Relaxed crystal structures

YRuGa2 (Pnma), relaxed in r2SCAN:
{"group": "Pnma", "cell": {"a": 7.4, "b": 6.802, "c": 5.883}, "sites": [["Y", "4c", 0.0425, 0.25, 0.1074], ["Ru", "4c", 0.363, 0.25, 0.8439], ["Ga", "8d", 0.1574, 0.0544, 0.5898]]}

YPd2Sn (Pnma), relaxed in r2SCAN:
{"group": "Pnma", "cell": {"a": 7.472, "b": 7.205, "c": 6.105}, "sites": [["Y", "4c", 0.0286, 0.25, 0.1705], ["Pd", "8d", 0.1893, 0.0506, 0.5628], ["Sn", "4c", 0.3862, 0.25, 0.8322]]}

YPd2Sn (Pna21), relaxed in r2SCAN:
{"group": "Pna2_1", "cell": {"a": 7.439, "b": 6.177, "c": 7.159}, "sites": [["Y", "4a", 0.0243, 0.1692, 0], ["Pd", "4a", 0.1783, 0.5975, 0.1841], ["Pd", "4a", 0.1925, 0.5317, 0.7865], ["Sn", "4a", 0.118, 0.3318, 0.4625]]}

YRuGa2 (Pnma), relaxed in PBEsol:
{"group": "Pnma", "cell": {"a": 7.363, "b": 6.789, "c": 5.801}, "sites": [["Y", "4c", 0.0424, 0.25, 0.1066], ["Ru", "4c", 0.3654, 0.25, 0.8419], ["Ga", "8d", 0.1593, 0.0536, 0.5882]]}
